Relaxed surfaces of Ca2Ga2Se5 (P-3m1)

Miller indices refer to the conventional cell with roughly a = 4.0 Å, c = 16.7 Å. A slab's termination, or an adsorbate's site, needn't be the most stable one. Unless it was free, the lattice is the bulk crystal's, which may come from another functional.

A (0001) slab (Ca2Ga2Se5), relaxed in r2SCAN+rVV10:
9
Lattice="4.015 0 0 -2.0075 3.4771 0 0 0 28.4626" pbc="T T F"
Se 2.008 1.159 7.504
Ga 0 2.318 8.531
Se 0 2.318 10.83
Ca 2.008 1.159 12.473
Se 0 0 14.231
Ca 0 2.318 15.99
Se 2.008 1.159 17.632
Ga 2.008 1.159 19.931
Se 0 2.318 20.958
